Relaxed structures: Pm-3m TlCl(100) on Pnma GeS(001)

8 cells of TlCl(100) on 3 of GeS(001), with [01-1] along [100]; the film is strained by +0.6% and −2.0% in the plane and +0.7% along its normal. The learned potential PET-MAD placed the film on the substrate, for up to three pairs of terminations. DFT then relaxed up to 6 Å on each side of the interface, with the rest of the substrate held and the rest of the film rigid, and the same atoms of each slab alone.

The interface (40 Cl, 60 Ge, 60 S and 40 Tl atoms), relaxed in r2SCAN+rVV10:
200
Lattice="0 10.5188 0 -10.8062 0 0 0 0 56" pbc="T T F"
Ge -8.098 0.469 6.51
Ge -4.496 0.469 6.51
Ge -0.894 0.469 6.51
S -9.899 1.477 7.78
S -6.296 1.477 7.78
S -2.694 1.477 7.78
S -8.102 8.924 7.794
S -4.5 8.924 7.794
S -0.898 8.924 7.794
Ge -9.907 3.919 8.269
Ge -6.305 3.919 8.269
Ge -2.703 3.919 8.269
Ge -9.903 9.251 9.389
Ge -6.301 9.251 9.389
Ge -2.699 9.251 9.389
S -8.106 3.632 9.847
S -4.504 3.632 9.847
S -0.902 3.632 9.847
S -9.904 6.888 9.972
S -6.302 6.888 9.972
S -2.7 6.888 9.972
Ge -8.098 1.262 10.576
Ge -4.496 1.262 10.576
Ge -0.894 1.262 10.576
Ge -8.101 6.58 11.565
Ge -4.499 6.58 11.565
Ge -0.897 6.58 11.565
S -9.898 1.608 12.163
S -6.296 1.608 12.163
S -2.693 1.608 12.163
S -8.105 8.924 12.272
S -4.503 8.924 12.272
S -0.9 8.924 12.272
Ge -9.906 3.96 12.821
Ge -6.304 3.96 12.821
Ge -2.702 3.96 12.821
Ge -9.906 9.219 13.867
Ge -6.304 9.219 13.867
Ge -2.702 9.219 13.867
S -8.105 3.664 14.416
S -4.503 3.664 14.416
S -0.9 3.664 14.416
S -9.906 6.854 14.476
S -6.304 6.854 14.476
S -2.702 6.854 14.476
Ge -8.105 1.299 15.025
Ge -4.503 1.299 15.025
Ge -0.9 1.299 15.025
Ge -8.105 6.559 16.072
Ge -4.503 6.559 16.072
Ge -0.9 6.559 16.072
S -9.906 1.595 16.62
S -6.304 1.595 16.62
S -2.702 1.595 16.62
S -8.105 8.924 16.681
S -4.503 8.924 16.681
S -0.9 8.924 16.681
Ge -9.906 3.96 17.23
Ge -6.304 3.96 17.23
Ge -2.702 3.96 17.23
Ge -9.906 9.219 18.276
Ge -6.304 9.219 18.276
Ge -2.702 9.219 18.276
S -8.105 3.664 18.825
S -4.503 3.664 18.825
S -0.9 3.664 18.825
S -9.906 6.854 18.886
S -6.304 6.854 18.886
S -2.702 6.854 18.886
Ge -8.105 1.299 19.434
Ge -4.503 1.299 19.434
Ge -0.9 1.299 19.434
Ge -8.105 6.559 20.481
Ge -4.503 6.559 20.481
Ge -0.9 6.559 20.481
S -9.906 1.595 21.03
S -6.304 1.595 21.03
S -2.702 1.595 21.03
S -8.105 8.924 21.09
S -4.503 8.924 21.09
S -0.9 8.924 21.09
Ge -9.906 3.96 21.639
Ge -6.304 3.96 21.639
Ge -2.702 3.96 21.639
Ge -9.906 9.219 22.686
Ge -6.304 9.219 22.686
Ge -2.702 9.219 22.686
S -8.101 3.658 23.228
S -4.506 3.658 23.228
S -0.9 3.658 23.233
S -9.906 6.863 23.314
S -6.305 6.861 23.305
S -2.704 6.864 23.316
Ge -8.093 1.312 23.927
Ge -4.514 1.31 23.925
Ge -0.901 1.31 23.919
Ge -8.1 6.524 24.891
Ge -4.51 6.524 24.893
Ge -0.901 6.527 24.89
S -9.899 1.624 25.513
S -6.303 1.629 25.537
S -2.709 1.624 25.512
S -8.104 8.931 25.561
S -4.497 8.933 25.56
S -0.899 8.935 25.576
Ge -9.882 3.997 26.012
Ge -2.724 3.997 26.008
Ge -6.306 4.003 26.094
Ge -6.3 9.155 27.139
Ge -9.902 9.169 27.164
Ge -2.701 9.172 27.165
S -9.895 6.726 27.499
S -6.306 6.704 27.546
S -2.712 6.729 27.493
S -0.902 3.685 27.564
S -8.128 3.691 27.689
S -4.479 3.692 27.682
Ge -0.904 5.803 28.786
Ge -8.128 5.803 28.897
Ge -4.477 5.805 28.889
Tl -6.273 3.094 30.71
Tl -0.866 8.472 30.703
Tl -6.264 8.466 30.755
Tl -0.859 3.076 30.886
Cl -8.994 8.413 32.078
Cl -3.54 8.411 32.09
Cl -8.929 3.163 32.196
Cl -3.604 3.164 32.179
Cl -6.27 5.814 32.238
Cl -0.864 0.429 32.278
Cl -6.267 0.521 32.252
Cl -0.861 5.858 32.35
Tl -8.961 0.511 33.904
Tl -3.572 0.52 33.902
Tl -8.949 5.806 33.878
Tl -3.584 5.798 33.875
Tl -6.268 3.175 34.388
Tl -0.861 3.184 34.439
Tl -6.264 8.402 34.41
Tl -0.866 8.395 34.411
Cl -6.267 0.528 36.115
Cl -0.864 0.538 36.13
Cl -8.973 3.156 36.091
Cl -3.561 3.156 36.091
Cl -6.267 5.79 36.131
Cl -0.865 5.773 36.15
Cl -8.959 8.417 36.09
Cl -3.576 8.417 36.088
Tl -8.969 0.526 38.033
Tl -3.566 0.526 38.033
Tl -6.268 3.156 38.033
Tl -0.865 3.156 38.033
Tl -8.969 5.785 38.033
Tl -3.566 5.785 38.033
Tl -6.268 8.415 38.033
Tl -0.865 8.415 38.033
Cl -6.268 0.526 39.944
Cl -0.865 0.526 39.944
Cl -8.969 3.156 39.944
Cl -3.566 3.156 39.944
Cl -6.268 5.785 39.944
Cl -0.865 5.785 39.944
Cl -8.969 8.415 39.944
Cl -3.566 8.415 39.944
Tl -8.969 0.526 41.856
Tl -3.566 0.526 41.856
Tl -6.268 3.156 41.856
Tl -0.865 3.156 41.856
Tl -8.969 5.785 41.856
Tl -3.566 5.785 41.856
Tl -6.268 8.415 41.856
Tl -0.865 8.415 41.856
Cl -6.268 0.526 43.768
Cl -0.865 0.526 43.768
Cl -8.969 3.156 43.768
Cl -3.566 3.156 43.768
Cl -6.268 5.785 43.768
Cl -0.865 5.785 43.768
Cl -8.969 8.415 43.768
Cl -3.566 8.415 43.768
Tl -8.978 0.523 45.459
Tl -3.575 0.523 45.459
Tl -8.978 5.782 45.459
Tl -3.575 5.782 45.459
Tl -6.274 3.152 45.987
Tl -0.871 3.152 45.987
Tl -6.274 8.411 45.987
Tl -0.871 8.411 45.987
Cl -6.276 0.524 47.719
Cl -0.873 0.524 47.719
Cl -8.969 3.157 47.658
Cl -3.565 3.157 47.658
Cl -6.276 5.784 47.719
Cl -0.873 5.784 47.719
Cl -8.969 8.416 47.658
Cl -3.565 8.416 47.658
Tl -8.974 0.52 49.192
Tl -3.571 0.52 49.192
Tl -8.974 5.78 49.192
Tl -3.571 5.78 49.192

The strained slab of Pm-3m TlCl(100) alone (40 Cl and 40 Tl atoms), relaxed in r2SCAN+rVV10:
80
Lattice="0 10.5188 0 -10.8062 0 0 0 0 32" pbc="T T F"
Tl -6.27 3.151 6.794
Tl -0.868 3.15 6.792
Tl -6.272 8.41 6.793
Tl -0.868 8.41 6.793
Cl -8.972 3.152 8.226
Cl -3.57 3.152 8.226
Cl -8.973 8.412 8.226
Cl -3.57 8.412 8.226
Cl -6.271 0.522 8.298
Cl -0.868 0.522 8.298
Cl -6.271 5.782 8.298
Cl -0.869 5.782 8.297
Tl -8.973 0.522 9.947
Tl -3.57 0.522 9.947
Tl -8.973 5.781 9.946
Tl -3.57 5.781 9.947
Tl -6.271 3.151 10.483
Tl -0.868 3.152 10.483
Tl -6.271 8.411 10.483
Tl -0.868 8.411 10.483
Cl -6.268 0.522 12.193
Cl -0.864 0.523 12.194
Cl -8.97 3.152 12.166
Cl -3.567 3.152 12.167
Cl -6.268 5.782 12.193
Cl -0.864 5.782 12.193
Cl -8.97 8.411 12.166
Cl -3.567 8.411 12.167
Tl -8.967 0.522 14.104
Tl -3.564 0.522 14.104
Tl -6.266 3.152 14.104
Tl -0.863 3.152 14.104
Tl -8.967 5.781 14.104
Tl -3.564 5.781 14.104
Tl -6.266 8.411 14.104
Tl -0.863 8.411 14.104
Cl -6.266 0.522 16.016
Cl -0.863 0.522 16.016
Cl -8.967 3.152 16.016
Cl -3.564 3.152 16.016
Cl -6.266 5.781 16.016
Cl -0.863 5.781 16.016
Cl -8.967 8.411 16.016
Cl -3.564 8.411 16.016
Tl -8.967 0.522 17.927
Tl -3.564 0.522 17.927
Tl -6.266 3.152 17.927
Tl -0.863 3.152 17.927
Tl -8.967 5.781 17.927
Tl -3.564 5.781 17.927
Tl -6.266 8.411 17.927
Tl -0.863 8.411 17.927
Cl -6.266 0.522 19.839
Cl -0.863 0.522 19.839
Cl -8.967 3.152 19.839
Cl -3.564 3.152 19.839
Cl -6.266 5.781 19.839
Cl -0.863 5.781 19.839
Cl -8.967 8.411 19.839
Cl -3.564 8.411 19.839
Tl -8.976 0.519 21.531
Tl -3.573 0.519 21.531
Tl -8.976 5.778 21.531
Tl -3.573 5.778 21.531
Tl -6.272 3.148 22.058
Tl -0.869 3.148 22.058
Tl -6.272 8.407 22.058
Tl -0.869 8.407 22.058
Cl -8.967 3.153 23.729
Cl -3.563 3.153 23.729
Cl -8.967 8.412 23.729
Cl -3.563 8.412 23.729
Cl -6.274 0.52 23.791
Cl -0.871 0.52 23.791
Cl -6.274 5.78 23.791
Cl -0.871 5.78 23.791
Tl -8.972 0.517 25.263
Tl -3.569 0.517 25.263
Tl -8.972 5.776 25.263
Tl -3.569 5.776 25.263
